Relaxed point defects in Y3Ir2Ga3O12 (Ia-3d)

Each is one defect in a periodic cell, named by the atoms that it adds and removes. Nearby atoms may have rearranged, and its site needn't be the most stable one. Unless it was free, the lattice is the bulk crystal's, which may come from another functional.

One Ir vacancy (Ga24Ir15O96Y24, charge -3), relaxed in r2SCAN:
159
Lattice="0 0 -12.4014 0 12.4014 0 12.4014 0 0" pbc="T T T"
Ga 3.132 10.836 -12.38
O 5.434 1.898 -12.078
O 6.92 4.277 -12.066
O 0.792 8.082 -12.052
O 11.523 10.309 -12.04
O 4.276 5.841 -11.673
O 10.474 6.556 -11.664
O 8.082 0.349 -11.609
O 2.081 12.021 -11.54
O 9.98 2.772 -11.233
O 2.4 3.433 -11.164
O 8.543 8.963 -11.21
O 3.873 9.572 -11.216
Y 12.383 2.969 -10.922
Ga 6.176 3.076 -10.866
Y 6.21 9.303 -10.874
Ga 12.364 9.258 -10.855
O 0.322 5.434 -10.503
O 6.526 6.936 -10.5
O 5.828 11.644 -10.499
O 12.021 0.862 -10.32
O 8.95 5.008 -10.065
O 2.764 7.358 -10.054
O 3.432 1.237 -10.002
O 9.613 11.215 -9.997
O 7.358 2.347 -9.637
O 5.043 3.87 -9.639
O 11.197 8.51 -9.594
O 1.168 9.98 -9.629
Y 1.478 12.383 -9.432
Ga 10.835 0.022 -9.269
Ir 3.129 3.129 -9.272
Ir 9.276 3.091 -9.306
Ga 1.535 6.177 -9.326
Y 4.638 6.193 -9.317
Ga 7.739 6.188 -9.317
Y 10.849 6.173 -9.323
Ir 3.095 9.276 -9.31
Ir 9.29 9.286 -9.297
Ga 4.607 12.397 -9.317
Y 7.731 12.394 -9.317
O 1.237 2.4 -8.968
O 11.188 3.837 -8.977
O 5.017 8.537 -8.973
O 7.373 10.045 -8.972
O 8.95 7.363 -8.56
O 3.424 11.188 -8.565
O 9.571 1.186 -8.528
O 2.762 5.043 -8.531
O 5.841 0.728 -8.125
O 6.533 5.451 -8.12
O 0.334 6.92 -8.125
O 12.032 11.588 -8.098
Y 6.192 3.084 -7.763
Ga 12.396 3.084 -7.795
Ga 6.191 9.295 -7.765
Y 12.388 9.294 -7.749
O 3.87 2.762 -7.358
O 8.537 3.428 -7.384
O 2.337 8.95 -7.393
O 10.035 9.611 -7.38
O 1.898 0.323 -6.967
O 10.476 5.853 -6.956
O 4.281 6.533 -6.951
O 8.105 12.043 -6.942
O 11.644 1.903 -6.573
O 0.728 4.276 -6.56
O 6.931 8.1 -6.556
O 5.445 10.476 -6.548
Ga 3.075 1.535 -6.225
Y 9.303 1.527 -6.191
Y 3.084 4.638 -6.209
Ga 9.295 4.637 -6.21
Ir 6.19 6.191 -6.211
Ir 12.389 6.189 -6.21
Ga 3.084 7.739 -6.213
Y 9.293 7.74 -6.213
Y 3.077 10.85 -6.229
Ga 9.304 10.84 -6.199
Ir 6.191 12.39 -6.212
Ir 12.392 12.389 -6.209
O 6.936 1.901 -5.875
O 5.451 4.281 -5.868
O 11.651 8.103 -5.857
O 0.737 10.474 -5.846
O 4.277 0.335 -5.481
O 8.1 5.845 -5.47
O 1.901 6.526 -5.465
O 10.482 12.053 -5.455
O 8.512 9.616 -5.062
O 2.347 2.764 -5.043
O 10.045 3.429 -5.029
O 3.841 8.951 -5.038
Ga 6.188 3.084 -4.662
Y 12.395 3.085 -4.67
Y 6.188 9.294 -4.661
Ga 12.385 9.294 -4.622
O 0.349 0.792 -4.319
O 12.043 5.46 -4.296
O 5.845 6.931 -4.301
O 6.543 11.651 -4.298
O 8.964 1.192 -3.858
O 3.428 5.017 -3.865
O 9.616 7.339 -3.889
O 2.807 11.198 -3.891
O 5.008 2.337 -3.451
O 7.363 3.841 -3.451
O 1.192 8.543 -3.438
O 11.146 9.983 -3.449
Ir 3.091 3.095 -3.126
Ir 9.286 3.104 -3.111
Y 1.527 6.21 -3.098
Ga 4.637 6.191 -3.106
Y 7.74 6.188 -3.108
Ga 10.84 6.202 -3.097
Ir 3.104 9.291 -3.115
Ir 9.254 9.254 -3.147
Ga 1.546 12.364 -3.143
Y 4.653 12.389 -3.107
Ga 7.779 12.385 -3.108
Y 10.905 12.4 -2.985
O 11.215 2.404 -2.787
O 1.186 3.874 -2.83
O 7.339 8.512 -2.786
O 5.021 10.035 -2.79
O 2.772 1.168 -2.421
O 9.611 5.021 -2.367
O 3.429 7.373 -2.356
O 8.953 11.146 -2.418
O 0.362 11.524 -2.092
O 6.556 0.737 -1.927
O 5.854 5.445 -1.925
O 12.054 6.945 -1.919
Ga 0.022 3.132 -1.566
Y 6.173 3.077 -1.552
Ga 6.202 9.304 -1.561
Y -0.001 9.417 -1.497
O 9.983 8.952 -1.255
O 8.51 2.807 -1.204
O 3.836 3.424 -1.213
O 2.404 9.614 -1.187
O 10.309 0.361 -0.877
O 1.903 5.828 -0.757
O 8.103 6.544 -0.751
O 4.304 12.032 -0.813
O 0.862 2.081 -0.38
O 11.588 4.304 -0.369
O 5.46 8.105 -0.358
O 6.945 10.482 -0.348
Y 2.969 1.479 -0.018
Ga 9.258 1.546 -0.037
Ga 3.085 4.607 -0.005
Y 9.294 4.652 -0.013
Ir 6.19 6.191 -0.012
Ir 12.39 6.193 -0.009
Y 3.085 7.731 -0.007
Ga 9.294 7.779 -0.016
Y 9.416 10.905 -0.001
Ir 6.193 12.392 -0.012
